Relaxed structures: P42/mnm GeO2(100) on Fm-3m SrS(100)

3 cells of GeO2(100) on 2 of SrS(100), with [010] along [011]; the film is strained by −1.2% and −3.2% in the plane and +2.4% along its normal. The learned potential PET-MAD placed the film on the substrate, for up to three pairs of terminations. DFT then relaxed up to 6 Å on each side of the interface, with the rest of the substrate held and the rest of the film rigid, and the same atoms of each slab alone.

The interface (24 Ge, 48 O, 12 S and 12 Sr atoms), relaxed in r2SCAN+rVV10:
96
Lattice="4.2603 0 0 0 8.5205 0 0 0 50.4" pbc="T T F"
S 0.004 0.003 7.54
S 0.004 4.264 7.54
Sr 2.134 2.133 7.586
Sr 2.134 6.393 7.586
Sr 0.005 0.004 10.528
S 2.133 2.134 10.543
Sr 0.005 4.264 10.528
S 2.133 6.395 10.543
S 0 0 13.55
Sr 2.13 2.13 13.55
S 0 4.26 13.55
Sr 2.13 6.39 13.55
Sr 0 0 16.562
S 2.13 2.13 16.562
Sr 0 4.26 16.562
S 2.13 6.39 16.562
Sr 2.095 6.434 19.535
S 4.224 0.085 19.601
Sr 2.091 2.155 19.575
S 4.225 4.239 19.557
S 2.095 6.439 22.365
Sr 4.178 4.439 22.57
Sr 4.182 8.432 22.711
S 2.078 2.256 23.16
O 0.183 0.855 24.937
O 0.211 3.924 24.897
O 0.31 6.683 24.919
Ge 1.097 2.387 25.452
Ge 0.928 5.255 25.881
Ge 0.93 8.071 25.929
O 2.024 3.842 26.447
O 2.022 0.961 26.471
O 2.015 6.661 26.575
O 4.1 2.403 27.16
O 4.075 5.263 27.293
O 4.072 8.063 27.323
Ge 3.165 1.025 27.99
Ge 3.166 3.786 27.974
Ge 3.111 6.66 28.099
O 2.243 2.407 28.811
O 2.236 5.217 28.836
O 2.232 8.108 28.841
O 0.11 0.991 29.462
O 0.112 3.818 29.456
O 0.108 6.661 29.482
Ge 1.002 2.403 30.277
Ge 1.002 5.243 30.277
Ge 1.002 8.083 30.277
O 1.864 0.987 31.123
O 1.864 3.827 31.123
O 1.864 6.667 31.123
O 3.993 2.408 31.684
O 3.993 5.248 31.684
O 3.993 8.088 31.684
Ge 3.132 0.982 32.53
Ge 3.132 3.822 32.53
Ge 3.132 6.663 32.53
O 2.27 2.399 33.375
O 2.27 5.239 33.375
O 2.27 8.079 33.375
O 0.14 0.98 33.938
O 0.14 3.82 33.938
O 0.14 6.66 33.938
Ge 1.002 2.403 34.782
Ge 1.002 5.243 34.782
Ge 1.002 8.083 34.782
O 1.864 0.987 35.627
O 1.864 3.827 35.627
O 1.864 6.667 35.627
O 3.993 2.408 36.189
O 3.993 5.248 36.189
O 3.993 8.088 36.189
Ge 3.132 0.982 37.035
Ge 3.132 3.822 37.035
Ge 3.132 6.663 37.035
O 2.255 2.403 37.862
O 2.255 5.243 37.862
O 2.255 8.084 37.862
O 0.127 0.984 38.465
O 0.127 3.824 38.465
O 0.127 6.664 38.465
Ge 1.006 2.403 39.288
Ge 1.006 5.243 39.288
Ge 1.006 8.083 39.288
O 1.948 0.983 40.073
O 1.948 3.823 40.073
O 1.948 6.664 40.073
O 4.145 2.404 40.779
O 4.145 5.244 40.779
O 4.145 8.084 40.779
Ge 3.061 0.982 41.531
Ge 3.061 3.822 41.531
Ge 3.061 6.662 41.531
O 2.512 2.402 42.5
O 2.512 5.243 42.5
O 2.512 8.083 42.5

The strained slab of P42/mnm GeO2(100) alone (24 Ge and 48 O atoms), relaxed in r2SCAN+rVV10:
72
Lattice="4.2603 0 0 0 8.5205 0 0 0 30.72" pbc="T T F"
O 0.168 1.054 6.525
O 0.169 3.893 6.525
O 0.168 6.733 6.526
Ge 0.724 2.474 7.488
Ge 0.724 5.313 7.488
Ge 0.724 8.154 7.488
O 1.81 1.053 8.24
O 1.81 3.894 8.241
O 1.809 6.734 8.24
O 3.875 2.474 8.946
O 3.875 5.314 8.947
O 3.874 8.154 8.946
Ge 2.931 1.054 9.729
Ge 2.931 3.894 9.729
Ge 2.931 6.734 9.729
O 2.051 2.474 10.553
O 2.051 5.314 10.553
O 2.051 8.154 10.553
O 4.177 1.053 11.159
O 4.177 3.894 11.159
O 4.177 6.734 11.159
Ge 0.798 2.473 11.982
Ge 0.798 5.313 11.982
Ge 0.798 8.153 11.982
O 1.66 1.056 12.827
O 1.66 3.897 12.827
O 1.66 6.737 12.827
O 3.789 2.478 13.389
O 3.789 5.318 13.389
O 3.789 8.158 13.389
Ge 2.928 1.052 14.235
Ge 2.928 3.893 14.235
Ge 2.928 6.733 14.235
O 2.067 2.469 15.079
O 2.067 5.309 15.079
O 2.067 8.149 15.079
O 4.196 1.05 15.643
O 4.196 3.89 15.643
O 4.196 6.73 15.643
Ge 0.798 2.473 16.486
Ge 0.798 5.313 16.486
Ge 0.798 8.153 16.486
O 1.66 1.056 17.332
O 1.66 3.897 17.332
O 1.66 6.737 17.332
O 3.789 2.478 17.893
O 3.789 5.318 17.893
O 3.789 8.158 17.893
Ge 2.928 1.052 18.739
Ge 2.928 3.893 18.739
Ge 2.928 6.733 18.739
O 2.052 2.473 19.566
O 2.052 5.313 19.566
O 2.052 8.153 19.566
O 4.184 1.054 20.169
O 4.184 3.894 20.169
O 4.184 6.734 20.169
Ge 0.802 2.473 20.992
Ge 0.802 5.313 20.992
Ge 0.802 8.153 20.992
O 1.745 1.053 21.777
O 1.745 3.893 21.777
O 1.745 6.734 21.777
O 3.942 2.474 22.484
O 3.942 5.314 22.484
O 3.942 8.154 22.484
Ge 2.858 1.052 23.235
Ge 2.858 3.892 23.235
Ge 2.858 6.732 23.235
O 2.308 2.472 24.204
O 2.308 5.313 24.204
O 2.308 8.153 24.204
